Relaxed structures: amorphous SiO2/HfO2 with an oxide layer of 75% Sr and 25% Be

Each slab has the added oxide between SiO2 below and HfO2 above. Learned potentials melted, quenched and relaxed it. DFT then relaxed only its middle, for up to 12 steps.

A slab (Be2Hf24O104Si24Sr6), relaxed in r2SCAN:
160
Lattice="10.5 0 0 0 10.5 0 0 0 29" pbc="T T F"
O 4.816 9.271 5.309
O 5.303 1.534 5.435
O 2.946 6.941 5.532
O 7.318 10.379 5.52
O 1.127 8.597 5.623
O 5.71 4.229 5.736
Si 5.718 0.02 5.882
O 1.994 0.681 5.952
O 5.503 6.865 6.017
Si 4.252 7.87 6.025
O 0.053 6.23 6.099
O 7.854 5.862 6.235
Si 1.434 7.113 6.218
O 9.991 10.393 6.226
Si 5.011 2.874 6.317
O 3.381 3.003 6.283
O 0.699 2.908 6.392
Si 8.499 0.38 6.532
O 8.59 2.023 6.51
Si 6.28 5.552 6.523
Si 1.025 9.971 6.451
Si 2.096 2.129 6.708
Si 9.253 5.872 7.067
Si 9.8 2.844 7.239
O 5.594 0.103 7.506
O 3.852 8.416 7.491
O 9.397 4.352 7.606
O 1.685 7.072 7.837
O 5.571 2.79 7.862
O 1.512 9.627 7.981
O 8.112 10.235 7.975
O 6.005 5.307 8.124
O 2.183 1.842 8.313
O 9.069 6.907 8.33
Si 2.499 8.381 8.373
O 10.091 1.973 8.576
Si 6.66 10.375 8.687
Si 5.738 3.947 9
Si 0.987 1.742 9.415
O 6.236 8.989 9.354
O 6.579 1.052 9.777
O 4.391 4.062 9.905
Si 9.14 7.289 9.933
O 2.962 8.205 9.9
O 6.986 3.771 10.019
O 9.835 8.747 9.98
O 0.885 0.36 10.26
O 1.284 2.885 10.508
O 7.69 7.414 10.68
O 8.914 0.663 10.865
O 9.886 6.214 10.914
Si 6.523 8.506 10.851
Si 10.123 10.062 10.892
Si 7.359 0.84 11.176
Si 4.14 4.582 11.427
O 3.51 6.055 11.409
Si 3.556 7.696 11.351
O 5.21 7.906 11.518
Si 7.003 3.715 11.644
O 6.8 9.899 11.748
O 7.044 2.127 12.103
Si 1.506 3.128 12.094
O 5.612 4.404 12.171
O 8.366 4.383 12.172
O 3.069 3.684 12.278
Si 9.703 5.357 12.292
O 10.292 9.641 12.412
O 0.502 4.375 12.454
O 2.894 8.486 12.518
O 1.204 1.988 13.149
O 8.101 8.363 13.579
Be 9.49 9.004 13.554
O 9.633 5.962 13.769
Sr 1.745 10.057 13.787
Sr 5.846 9.034 14.035
Sr 9.851 3.253 14.656
O 4.72 6.885 14.824
O 10.207 8.771 14.893
Sr 2.904 4.778 15.086
Hf 8.741 7.255 15.149
O 3.631 9.339 15.155
O 7.311 5.623 15.407
O 2.104 7.043 15.439
Be 6.706 4.135 15.537
Si 3.506 7.786 15.508
O 7.706 3.037 15.598
O 7.063 8.158 16.114
O 1.248 3.361 16.22
O 5.132 4.292 16.159
Hf 5.9 6.477 16.542
O 9.294 7.308 17.132
O 4.069 7.595 17.073
Sr 0.932 8.496 17.18
Sr 8.097 3.339 17.974
O 2.906 4.978 18.017
O 9.555 9.941 17.99
O 6.364 5.074 18.109
Hf 8.047 8.594 18.127
Hf 1.348 3.529 18.155
Hf 4.684 3.777 18.238
O 10.116 4.602 18.178
O 2.922 9.939 18.154
O 6.369 10.016 18.169
O 6.234 7.504 18.402
Hf 4.629 8.92 18.569
O 5.899 2.323 18.698
O 3.169 2.456 18.706
O 0.757 1.747 18.988
O 1.101 7.069 19.271
Hf 2.625 0.699 19.619
O 8.378 7.197 19.629
Hf 9.833 0.45 19.68
Hf 6.579 0.772 19.733
O 8.333 1.758 19.657
Hf 9.975 5.897 19.663
Hf 2.784 6.092 19.757
Hf 6.599 6.077 19.824
O 4.179 7.509 19.891
O 4.67 4.779 20.096
O 4.591 10.329 20.149
O 1.216 4.64 20.22
O 8.108 4.757 20.213
O 8.07 9.776 20.187
O 1.099 9.995 20.252
O 2.868 0.629 21.84
O 6.363 0.625 21.842
O 9.868 0.625 21.847
O 2.87 5.879 21.848
O 6.365 5.875 21.851
O 9.865 5.875 21.851
O 9.868 3.348 22.042
O 2.862 3.352 22.043
O 6.364 3.351 22.042
O 2.864 8.603 22.046
O 6.366 8.598 22.041
O 9.865 8.599 22.038
Hf 1.115 4.463 22.335
Hf 4.614 4.465 22.336
Hf 8.117 4.465 22.333
Hf 1.114 9.715 22.327
Hf 4.616 9.713 22.329
Hf 8.115 9.714 22.328
Hf 2.864 1.876 23.428
Hf 6.363 1.878 23.426
Hf 9.866 1.878 23.429
Hf 2.865 7.129 23.432
Hf 6.366 7.127 23.433
Hf 9.866 7.131 23.43
O 1.123 0.583 23.801
O 4.617 0.583 23.8
O 8.108 0.586 23.798
O 1.121 5.835 23.805
O 4.615 5.832 23.81
O 8.117 5.835 23.806
O 1.113 3.023 23.861
O 4.611 3.023 23.856
O 8.117 3.025 23.853
O 1.111 8.276 23.855
O 4.616 8.273 23.854
O 8.116 8.276 23.854

A slab (Be2Hf24O104Si24Sr6), relaxed in r2SCAN:
160
Lattice="10.5 0 0 0 10.5 0 0 0 29" pbc="T T F"
O 3.835 1.949 5.426
O 5.42 7.312 5.425
O 4.566 9.791 5.508
O 7.179 9.641 5.586
O 4.214 4.76 5.673
O 2.009 0.063 5.859
O 0.617 8.298 5.916
O 9.753 10.49 5.918
O 2.869 7.014 5.964
Si 5.799 8.831 5.991
Si 3.579 0.453 6.069
O 0.619 5.64 6.052
Si 4.319 6.324 6.168
O 7.817 1.751 6.275
Si 3.627 3.347 6.272
Si 8.202 0.136 6.398
O 2.006 3.444 6.45
Si 0.658 9.84 6.414
Si 1.352 7.005 6.512
O 9.778 3.491 6.56
Si 0.667 4.243 6.882
Si 8.435 2.931 7.26
O 3.978 0.544 7.647
O 5.976 8.555 7.584
O 4.425 3.103 7.668
O 7.401 4.099 7.783
O 4.625 6.351 7.771
O 0.725 9.852 8.023
O 8.092 10.269 7.993
O 1.272 7.04 8.146
Si 4.677 1.736 8.506
O 0.771 4.534 8.481
O 9.274 6.044 8.535
O 8.822 2.155 8.627
Si 5.634 7.336 8.597
O 6.238 1.427 8.83
Si 7.935 5.194 8.889
Si 7.788 0.97 9.041
Si 0.341 6.002 9.029
O 6.863 6.361 9.047
Si 1.391 10.162 9.451
O 1.511 1.279 9.594
O 2.852 9.478 9.614
O 4.925 7.857 9.931
O 4.197 2.101 10.022
O 8.118 4.39 10.277
O 8.074 0.432 10.507
O 0.426 6.138 10.618
O 0.401 9.629 10.64
O 10.325 2.949 10.687
Si 3.84 8.807 10.719
Si 1.217 2.177 10.92
Si 3.958 3.057 11.335
O 2.33 3.26 11.281
Si 9.057 3.647 11.358
O 4.668 4.514 11.351
O 4.831 9.792 11.497
Sr 7.124 8.176 11.697
O 2.853 8.105 11.796
Si 8.101 0.89 12.074
O 1.083 1.117 12.161
O 8.263 2.496 12.191
Si 10.311 6.189 12.166
Si 0.301 10.19 12.17
O 9.516 4.735 12.442
O 9.226 7.333 12.351
O 5.485 6.859 12.638
O 9.31 0.001 12.676
O 4.346 2.233 12.685
O 6.846 0.31 12.778
Si 5.013 5.317 12.794
Hf 4.896 0.379 13.208
O 0.85 9.112 13.235
O 0.958 6.137 13.277
Si 2.441 8.681 13.284
O 6.076 4.449 13.614
O 3.599 5.226 13.694
Be 2.422 6.175 13.734
O 3.156 10.048 13.655
O 2.718 7.577 14.385
Sr 8.121 4.141 14.638
O 5.549 10.274 14.973
Sr 9.868 7.534 15.14
Sr 5.326 7.558 15.221
Sr 4.678 3.486 15.335
O 7.725 6.367 15.476
O 6.821 2.234 15.566
Be 6.171 0.868 15.867
O 3.722 1.519 16.938
Sr 2.374 9.718 16.881
O 8.685 4.241 17.131
O 3.706 7.515 17.073
O 0.939 7.566 17.07
O 0.978 1.206 17.24
O 3.472 4.443 17.196
O 6.157 4.457 17.22
O 8.871 8.154 17.207
O 8.701 0.799 17.324
O 0.985 4.424 17.327
O 6.22 0.661 17.39
O 6.327 7.944 17.369
Hf 7.534 6.116 17.48
Hf 7.535 2.568 17.619
Hf 2.234 2.729 17.736
Hf 2.292 6.127 17.716
Hf 7.62 9.614 17.906
O 3.812 9.697 18.736
Hf 4.751 0.943 18.804
Hf 10.207 0.872 18.8
Hf 10.069 4.374 18.794
Hf 4.87 4.452 18.849
O 9.028 6.154 18.845
Hf 4.841 7.913 18.811
Hf 10.254 7.951 18.789
O 8.992 2.627 19.05
O 3.666 2.704 19.194
O 6.231 2.655 19.191
O 3.692 6.137 19.19
O 6.245 6.123 19.227
O 0.976 9.625 19.15
O 0.978 2.676 19.333
O 1.012 6.192 19.305
O 8.996 9.634 19.288
O 6.237 9.599 19.369
O 5.09 0.897 20.939
O 10.34 0.903 20.942
O 5.089 4.41 20.947
O 10.343 4.394 20.948
O 5.092 7.899 20.947
O 10.347 7.897 20.949
O 2.367 0.902 21.135
O 7.614 0.899 21.146
O 2.367 4.404 21.146
O 7.617 4.403 21.141
O 2.37 7.901 21.142
O 7.622 7.897 21.136
Hf 1.252 2.651 21.428
Hf 6.505 2.651 21.428
Hf 1.254 6.152 21.434
Hf 6.501 6.152 21.431
Hf 6.503 9.646 21.428
Hf 1.255 9.652 21.426
Hf 3.838 0.901 22.523
Hf 9.091 0.898 22.527
Hf 3.838 4.403 22.532
Hf 9.088 4.399 22.53
Hf 3.84 7.902 22.532
Hf 9.088 7.897 22.529
O 10.381 2.646 22.902
O 5.131 2.653 22.895
O 10.381 6.147 22.904
O 5.132 6.154 22.906
O 5.132 9.652 22.899
O 10.382 9.654 22.896
O 2.691 2.65 22.954
O 7.941 2.652 22.955
O 2.691 6.155 22.963
O 7.94 6.152 22.958
O 7.941 9.644 22.955
O 2.691 9.655 22.953

A slab (Be2Hf24O104Si24Sr6), relaxed in r2SCAN:
160
Lattice="10.5 0 0 0 10.5 0 0 0 29" pbc="T T F"
O 3.696 0.195 5.384
O 1.957 2.213 5.422
O 0.95 10.071 5.471
O 6.264 9.827 5.584
Si 2.177 0.62 5.844
O 9.173 5.46 5.848
O 7.103 7.134 5.758
O 8.821 9.131 5.767
O 6.562 4.452 5.852
O 1.336 4.87 5.938
O 0.394 7.495 6.099
Si 5.102 0.3 6.241
O 3.919 3.954 6.197
Si 7.304 8.705 6.212
Si 2.313 3.588 6.288
Si 7.601 5.665 6.295
Si 10.387 9.056 6.255
O 5.554 1.892 6.36
Si 0.138 5.901 6.449
Si 5.445 3.518 6.655
O 2.238 0.575 7.453
O 4.855 10.169 7.725
O 2.057 3.175 7.836
O 6.982 8.707 7.826
O 10.259 9.547 7.798
O 7.612 5.646 7.917
O 0.058 5.784 8.063
O 5.776 3.847 8.244
Si 1.889 1.726 8.52
O 4.657 7.613 8.63
Si 5.565 8.991 8.59
O 0.335 1.472 8.916
Si 6.919 4.729 9.048
O 2.015 7.278 9.122
Si 10.296 10.442 9.126
Si 0.865 6.195 9.401
O 8.69 0.074 9.49
O 8.111 3.865 9.714
Si 3.556 7.242 9.834
O 2.736 1.621 9.877
O 6.132 9.662 9.992
O 3.511 5.597 10.084
O 6.201 5.6 10.169
Si 7.354 0.169 10.393
O 6.849 1.727 10.38
O 0.474 9.659 10.388
O 4.633 3.212 10.761
O 0.476 5.612 10.761
Si 7.799 2.901 10.97
O 3.889 8.053 11.114
Si 3.351 2.277 11.208
Si 3.881 4.586 11.254
O 9.086 2.244 11.684
Si 6.414 5.398 11.748
O 2.581 3.699 11.788
O 9.366 8.233 11.967
Si 0.147 9.241 11.959
O 7.705 10.474 11.969
O 7.118 3.947 12.078
O 7.188 6.667 12.232
O 3.545 1.204 12.336
O 4.896 5.257 12.381
Si 8.825 0.945 12.735
O 1.42 8.596 12.7
O 10.217 0.109 12.754
Sr 0.477 4.541 13.134
Si 8.439 7.411 13.052
Sr 5.131 8.767 13.068
O 9.309 6.285 13.75
O 7.474 8.375 13.928
Si 3.441 1.13 14.036
O 8.302 1.544 14.077
O 3.174 9.98 14.139
Si 2.208 8.633 14.169
O 3.324 7.447 14.328
O 4.945 1.483 14.516
O 2.178 1.891 14.596
Sr 6.233 3.583 14.579
O 1.564 5.412 15.022
O 1.142 8.674 15.349
Be 7.057 8.363 15.446
Sr 6.972 0.598 15.76
O 5.65 8.948 15.763
O 8.136 3.954 15.878
Hf 3.154 6.044 15.913
Sr 10.143 6.788 15.96
Sr 1.039 0.462 16.241
O 4.61 4.653 16.206
O 8.294 8.382 16.298
O 3.312 -0.001 17.479
O 3.526 7.487 17.477
O 9.329 0.165 17.576
O 6.484 2.355 17.612
O 2.183 5.447 17.622
Hf 8.339 3.621 17.712
Hf 4.811 9.1 17.705
O 10.234 2.579 17.765
O 6.609 10.223 17.885
O 3.003 2.78 18.01
Hf 4.942 3.677 18.041
O 6.459 7.735 18.048
O 9.774 5.126 18.131
O 10.247 8.128 18.211
Hf 8.241 8.957 18.207
Hf 1.223 3.801 18.436
O 6.839 4.792 18.443
Be 0.875 8.936 18.937
O 1.176 10.415 19.099
Hf 3.09 1.03 19.227
Hf 9.878 1.086 19.298
O 4.531 5.183 19.301
Hf 3 6.484 19.298
Hf 6.531 1.036 19.413
Hf 6.294 6.43 19.444
Hf 10.2 6.508 19.48
O 4.763 10.396 19.533
O 8.269 2.45 19.713
O 4.874 2.429 19.78
O 8.287 7.332 19.806
O 8.274 10.326 19.85
O 1.236 2.374 19.892
O 1.289 5.213 19.889
O 4.647 7.675 19.876
O 1.42 7.81 19.863
O 3.017 1.246 21.522
O 6.522 1.246 21.522
O 10.021 1.245 21.523
O 3.025 6.497 21.522
O 6.527 6.496 21.519
O 10.022 6.495 21.521
O 3.026 3.773 21.722
O 6.528 3.774 21.719
O 10.025 3.774 21.721
O 3.025 9.025 21.717
O 6.524 9.024 21.714
O 10.025 9.023 21.717
Hf 1.274 2.662 22.008
Hf 4.777 2.663 22.007
Hf 8.275 2.661 22.009
Hf 1.275 7.912 22.004
Hf 4.774 7.912 22.002
Hf 8.274 7.912 22.002
Hf 3.023 -0.001 23.107
Hf 3.026 5.247 23.109
Hf 10.025 5.247 23.109
Hf 6.528 5.251 23.107
Hf 6.523 10.496 23.106
Hf 10.023 10.498 23.107
O 1.272 1.293 23.481
O 4.772 1.294 23.479
O 8.273 1.294 23.483
O 1.274 4.101 23.536
O 4.779 4.104 23.533
O 8.276 4.105 23.533
O 1.276 6.543 23.477
O 4.777 6.544 23.476
O 8.275 6.547 23.48
O 1.274 9.352 23.529
O 4.775 9.352 23.53
O 8.272 9.353 23.526

A slab (Be2Hf24O104Si24Sr6), relaxed in r2SCAN:
160
Lattice="10.5 0 0 0 10.5 0 0 0 29" pbc="T T F"
O 8.274 3.358 5.34
O 6.327 1.685 5.421
O 5.627 4.313 5.655
O 10.084 5.055 5.749
O 4.597 10.316 5.781
O 1.891 0.118 5.88
Si 6.782 3.162 5.912
O 0.167 2.249 6.054
Si 9.652 3.538 6.196
O 1.067 7.062 6.202
O 9.02 7.674 6.221
O 9.786 10.264 6.181
Si 5.993 0.391 6.349
O 7.184 9.766 6.283
O 3.271 8.268 6.421
O 3.303 5.57 6.496
Si 3.222 9.884 6.501
Si 0.534 0.724 6.583
Si 10.114 6.482 6.559
Si 8.67 9.215 6.712
Si 4.653 4.762 6.921
Si 2.508 6.942 6.913
O 6.888 3.154 7.54
O 4.352 3.371 7.757
O 9.363 3.619 7.779
O 5.704 0.952 7.873
O 5.41 5.811 7.887
O 3.261 10.345 8.053
O 0.81 0.624 8.213
O 9.987 6.098 8.151
Si 5.638 2.513 8.346
O 8.748 9.251 8.333
O 2.224 7.022 8.506
Si 9.175 4.836 8.818
O 6.569 7.898 8.831
Si 2.168 0.381 9.103
O 7.698 5.417 9.082
Si 6.348 6.304 9.087
Si 7.614 9.008 9.53
O 5.87 2.567 9.911
Si 1.628 6.644 9.924
O 2.873 1.48 9.957
O 7.182 10.448 10.042
O 0.225 7.506 10.128
O 9.747 4.166 10.207
O 1.682 5.059 10.216
O 1.608 9.805 10.247
O 5.668 6.05 10.511
Sr 4.895 0.432 10.629
O 7.857 8.195 10.97
Sr 7.882 2.147 11.105
Si 1.002 8.597 11.054
Si 0.526 4.43 11.203
O 2.304 7.508 11.235
Si 6.231 5.428 11.891
O 0.932 3.056 12.008
O 7.435 4.406 12.025
O 0.24 5.535 12.3
O 4.855 4.724 12.441
Si 7.006 8.32 12.384
O 0.273 8.976 12.437
O 5.701 9.24 12.535
O 4.684 1.849 12.769
O 6.651 6.735 12.819
Si 4.541 3.354 13.226
O 8.227 8.731 13.438
Si 1.539 2.884 13.539
Sr 2.228 6.279 13.482
O 7.914 1.857 13.644
O 2.985 3.701 13.67
Si 9.805 8.658 13.728
Sr 8.94 5.209 13.786
Sr 3.776 10.378 14.043
O 1.685 1.39 14.077
O 10.261 7.245 14.425
O 5.748 3.491 14.487
O 0.568 3.799 14.538
Si 6.932 2.272 14.792
O 10.262 9.588 14.966
O 4.161 5.89 15.065
O 2.46 8.31 15.413
O 5.98 1.113 15.508
O 7.476 6.252 15.629
Sr 10.23 1.358 15.666
Hf 5.84 5.206 15.803
Be 1.095 4.466 15.871
O 7.807 2.979 15.995
O 1.421 5.983 16.034
Hf 0.546 8.077 16.228
Hf 3.327 6.867 16.611
O 4.02 2.303 16.793
Si 5.168 1.206 16.923
O 1.155 3.356 16.984
O 5.388 6.843 17.201
Hf 7.495 7.555 17.181
O 8.002 9.444 17.164
O 4.719 10.211 17.349
O 0.437 9.855 17.416
O 6.041 4.272 17.54
O 9.454 7.186 17.542
O 3.165 5.184 17.809
O 9.363 4.312 18.044
Hf 7.715 3.018 18.07
O 2.143 7.824 18.062
Be 0.287 3.779 18.169
O 6.157 1.514 18.256
O 9.015 1.472 18.322
Hf 2.83 3.048 18.271
O 2.339 1.198 18.695
Hf 9.234 10.065 18.684
O 7.287 6.637 19.004
Hf 2.055 9.789 18.967
Hf 5.463 5.406 19.238
Hf 9.146 5.862 19.315
Hf 5.674 10.216 19.252
O 1.133 4.005 19.419
Hf 2.2 6.03 19.465
O 7.408 9.372 19.64
O 4.106 3.784 19.709
O 7.383 4.07 19.742
O 3.968 9.363 19.723
O 0.348 6.624 19.775
O 4.063 6.633 19.824
O 0.333 9.375 19.809
O 2.21 5.19 21.359
O 5.712 5.194 21.36
O 9.203 5.195 21.361
O 2.21 10.439 21.354
O 5.711 10.443 21.356
O 9.202 10.443 21.355
O 2.213 2.664 21.55
O 5.715 2.666 21.555
O 9.213 2.667 21.553
O 2.213 7.913 21.552
O 5.713 7.915 21.556
O 9.212 7.916 21.553
Hf 0.464 3.779 21.841
Hf 3.963 3.779 21.841
Hf 7.463 3.784 21.844
Hf 0.463 9.027 21.837
Hf 3.965 9.028 21.838
Hf 7.462 9.033 21.841
Hf 2.213 1.192 22.937
Hf 5.714 1.193 22.941
Hf 9.212 1.194 22.939
Hf 2.213 6.442 22.942
Hf 5.714 6.444 22.945
Hf 9.211 6.445 22.945
O 0.462 5.149 23.312
O 3.963 5.148 23.315
O 7.461 5.15 23.323
O 0.461 10.398 23.307
O 3.962 10.398 23.309
O 7.461 10.399 23.317
O 0.464 2.339 23.366
O 3.962 2.338 23.367
O 7.464 2.341 23.368
O 0.464 7.59 23.367
O 3.962 7.59 23.369
O 7.464 7.592 23.37

A slab (Be2Hf24O104Si24Sr6), relaxed in r2SCAN:
160
Lattice="10.5 0 0 0 10.5 0 0 0 29" pbc="T T F"
O 10.432 10.447 5.238
O 2.629 0.649 5.339
O 0.204 5.222 5.336
O 7.85 9.579 5.361
O 0.784 2.546 5.516
O 2.8 4.302 5.455
O 8.093 5.905 5.527
O 5.471 4.987 5.567
O 6.049 7.687 5.72
O 9.876 7.841 5.689
O 5.212 10.276 5.735
Si 1.084 0.961 5.819
Si 1.238 4.073 5.917
Si 9.383 9.387 5.931
Si 6.55 6.152 6.034
Si 9.622 6.257 6.036
O 4.524 2.376 6.051
Si 6.425 9.243 6.119
Si 4.026 0.804 6.207
Si 4.257 4.004 6.151
O 1.032 0.646 7.407
O 1.184 4.244 7.529
O 9.28 9.691 7.536
O 6.723 6.075 7.628
O 3.598 0.367 7.74
O 4.113 4.438 7.708
O 9.85 6.064 7.655
O 6.734 9.429 7.721
Si 2.177 0.593 8.529
Si 0.467 5.274 8.549
Si 8.024 10.09 8.485
O 7.815 1.216 8.575
O 7.868 4.011 8.779
O 5.628 2.714 8.854
Si 7.129 5.455 9.014
O 1.736 6.311 9.061
Si 7.216 2.563 9.218
Si 4.69 3.991 9.175
O 1.756 9.759 9.353
O 2.155 1.851 9.494
O 5.747 5.08 9.814
O 10.38 4.658 9.883
O 7.923 9.334 9.916
O 7.908 6.517 9.974
O 10.084 8.08 9.987
O 3.647 3.655 10.376
Si 2.32 6.679 10.548
Si 8.556 7.95 10.479
Si 0.77 9.138 10.474
O 7.587 2.501 10.796
O 3.915 6.949 10.824
Si 2.626 2.482 10.886
O 5.562 1.067 11.236
Be 0.619 4.689 11.222
O 1.694 8.053 11.242
O 0.13 10.256 11.403
O 1.322 3.089 11.643
O 1.817 5.578 11.577
O 4.195 9.378 11.693
O 3.178 1.415 11.979
Si 6.874 1.619 12.019
O 8.409 7.845 12.111
Si 4.473 0.372 12.214
Sr 7.849 4.607 12.153
Si 4.311 7.82 12.171
O 7.692 0.308 12.468
O 10.209 4.653 12.582
O 5.897 7.537 12.613
O 9.675 2.089 12.928
Si 0.305 3.196 12.977
Hf 9.537 0.086 13.093
O 6.649 2.754 13.134
Si 7.333 7.647 13.38
Sr 1.045 6.944 13.51
O 3.455 7.545 13.493
O 4.897 0.452 13.742
O 10.367 8.975 13.966
O 7.678 6.177 14.064
O 1.093 3.103 14.35
O 7.468 8.676 14.588
Sr 3.349 2.115 14.699
O 9.06 0.371 15.085
Sr 4.601 8.923 15.178
Sr 7.528 2.169 15.324
O 8.972 4.331 15.293
O 2.755 0.033 15.409
O 9.801 6.896 15.52
Si 8.511 5.885 15.555
Hf 9.341 9.025 15.745
Hf 0.201 3.522 16.257
O 2.001 4.501 16.362
O 7.596 6.207 16.844
O 1.265 1.917 17.136
O 0.472 9.323 17.087
O 3.801 1.937 17.24
O 9.305 2.3 17.233
O 3.266 8.626 17.217
Hf 2.444 0.035 17.285
O 4.524 5.137 17.308
Sr 1.467 6.775 17.333
O 6.443 2.043 17.464
O 8.416 8.724 17.633
O 10.289 4.835 17.679
Hf 3.201 3.75 17.799
Be 7.421 7.461 17.978
O 5.75 7.452 18.221
Hf 8.046 2.135 18.711
O 7.475 4.15 18.819
Hf 5.875 5.325 18.754
O 4.025 10.428 18.812
Hf 5.122 1.598 18.92
Hf 10.05 9.131 18.886
Hf 0.409 1.902 18.998
O 10.261 7.166 19.026
Hf 4.197 8.383 19.03
O 1.402 0.05 19.266
O 9.352 0.539 19.252
O 1.858 3.406 19.319
O 4.679 3.56 19.285
Hf 9.315 5.289 19.329
O 2.747 7.075 19.343
O 6.822 0.526 19.405
O 7.715 6.712 19.468
O 9.524 3.187 19.805
O 5.601 8.821 20.746
O 5.644 5.669 20.839
O 0.392 5.383 20.886
O 0.456 8.81 20.983
O 2.998 8.83 21.046
O 0.632 1.709 21.106
O 5.81 1.865 21.103
O 3.075 5.368 21.105
O 3.015 1.712 21.191
Hf 7.001 0.025 21.339
Hf 2.175 3.576 21.333
Hf 1.886 0.027 21.416
O 8.27 5.069 21.395
Hf 1.968 7.031 21.352
Hf 7.211 6.895 21.522
O 8.246 8.921 21.566
O 8.321 1.437 21.991
Hf 7.122 3.374 22.481
Hf 4.485 8.803 22.46
Hf 9.849 5.254 22.579
Hf 4.604 5.504 22.614
Hf 9.907 8.596 22.617
Hf 4.537 1.617 22.713
Hf 10.082 1.917 22.712
O 3.761 3.581 22.783
O 0.845 3.58 22.859
O 0.655 7.006 22.921
O 3.341 7.121 22.95
O 5.833 7.333 22.896
O 5.78 10.34 22.909
O 8.715 6.947 23.04
O 3.23 10.463 23.022
O 0.253 10.491 23.065
O 8.932 3.526 23.421
O 6.293 4.859 23.401
O 6.062 2.307 23.721

A slab (Be2Hf24O104Si24Sr6), relaxed in r2SCAN:
160
Lattice="10.5 0 0 0 10.5 0 0 0 29" pbc="T T F"
O 8.019 7.15 5.309
O 6.321 9.27 5.415
O 5.318 6.712 5.561
O 4.869 4.063 5.702
O 8.17 0.663 5.765
O 5.598 1.404 5.937
Si 6.573 7.713 5.887
O 0.346 6.641 5.957
O 3.066 2.214 6.115
Si 6.651 0.181 6.202
O 2.818 5.676 6.208
Si 4.449 5.534 6.302
Si 9.285 6.987 6.348
O 0.367 1.914 6.353
Si 4.62 2.615 6.434
O 8.524 3.012 6.534
Si 9.27 1.555 6.63
O 1.88 10.378 6.68
Si 1.857 1.486 6.912
Si 1.638 6.504 6.958
O 9.398 8.479 7
O 8.886 5.684 7.23
O 2.342 7.92 7.278
O 6.735 7.722 7.507
Si 8.494 4.187 7.646
O 6.513 10.289 7.8
O 4.791 5.529 7.897
Si 1.972 9.331 7.913
O 9.37 0.597 7.953
O 4.869 2.918 8.036
O 7.057 4.287 8.347
Si 9.541 9.507 8.256
O 1.124 5.967 8.425
O 2.27 1.735 8.5
Si 6.81 8.898 8.617
O 9.59 3.572 8.675
Si 5.484 4.293 8.691
O 0.569 9.319 8.749
O 3.149 9.835 8.905
O 8.348 8.988 9.219
Si 2.977 0.767 9.621
Si 1.406 5.729 9.992
O 5.915 9.094 9.951
Si 9.973 3.512 10.236
O 4.459 0.945 10.271
O 5.169 4.396 10.258
O 2.962 5.817 10.274
O 0.896 4.268 10.438
O 2.01 0.78 10.89
O 10.181 2.053 10.871
O 0.608 6.821 10.925
O 8.809 4.346 10.977
Si 5.332 10.21 11.036
Si 4.197 5.324 11.204
O 4.969 6.69 11.566
Si 0.749 1.249 11.809
O 4.219 9.26 11.845
O 6.152 0.495 12.136
O 9.004 7.994 12.235
O 10.469 10.371 12.198
Si 10.368 6.989 12.338
O 3.8 4.502 12.509
Si 8.504 4.759 12.511
Be 7.521 7.402 12.523
O 7.398 5.906 12.584
Si 4.846 7.945 12.593
Sr 4.078 2.004 12.714
O 1.446 2.023 13.011
O 9.976 5.543 12.977
O 6.4 8.275 12.993
Si 9.812 9.261 13.145
O 0.573 8.104 13.329
O 8.109 3.476 13.358
O 4.046 7.527 13.909
Sr 1.512 3.977 14.338
O 9.02 9.761 14.374
Sr 5.258 5.404 14.467
O 4.203 0.469 14.716
Sr 6.648 10.126 14.654
Sr 2.544 9.201 14.824
O 3.893 3.379 15.013
O 10.133 2.945 15.375
Hf 8.243 3.26 15.383
O 7.776 5.207 15.357
O 6.591 2.055 15.817
O 9.748 7.008 15.934
Hf 4.325 1.828 16.123
Si 8.283 6.45 16.258
O 7.034 7.497 16.33
O 2.368 7.452 16.374
O 2.634 1.653 17.219
Sr 0.065 1.554 17.256
O 1.057 9.643 17.271
Hf 0.533 7.573 17.39
O 5.474 0.228 17.459
O 8.295 3.254 17.453
O 8.392 0.442 17.718
O 4.973 5.516 17.7
O 1.441 5.602 17.772
O 8.277 5.939 17.837
Hf 6.902 1.819 18.007
Hf 3.255 6.702 18.001
O 4.895 2.58 18.08
Hf 6.435 6.99 18.26
O 4.668 8.114 18.318
Be 3.347 1.968 18.583
O 9.819 8.368 18.773
O 1.993 7.938 19.048
O 10.331 3.24 19.069
Hf 8.624 4.404 19.235
Hf 1.528 9.816 19.23
Hf 5.202 9.861 19.192
O 6.925 8.615 19.28
Hf 8.617 9.794 19.309
Hf 4.954 4.203 19.376
Hf 1.35 4.437 19.41
O 3.025 3.195 19.476
O 6.855 3.283 19.506
O 3.31 0.378 19.56
O 10.362 0.385 19.765
O 6.754 0.606 19.789
O 3.337 5.679 19.804
O 6.632 5.755 19.82
O 10.21 5.659 19.876
O 1.509 9.806 21.447
O 5.019 9.807 21.448
O 8.513 9.808 21.447
O 1.514 4.554 21.452
O 5.009 4.556 21.455
O 8.518 4.558 21.454
O 1.518 1.834 21.635
O 5.012 1.835 21.64
O 8.515 1.834 21.641
O 1.515 7.08 21.645
O 5.014 7.082 21.642
O 8.512 7.083 21.643
Hf 3.264 0.716 21.926
Hf 6.763 0.717 21.929
Hf 10.265 0.715 21.927
Hf 3.264 5.963 21.937
Hf 6.762 5.966 21.934
Hf 10.263 5.964 21.937
Hf 1.516 3.299 23.033
Hf 5.013 3.299 23.035
Hf 8.517 3.299 23.034
Hf 1.514 8.55 23.032
Hf 5.015 8.551 23.031
Hf 8.513 8.554 23.032
O 3.259 4.59 23.411
O 6.764 4.593 23.405
O 10.268 4.592 23.412
O 3.261 9.84 23.394
O 6.766 9.846 23.403
O 10.263 9.844 23.402
O 3.263 2.146 23.46
O 10.267 2.149 23.454
O 6.763 2.152 23.456
O 3.266 7.4 23.463
O 6.762 7.403 23.46
O 10.262 7.402 23.46
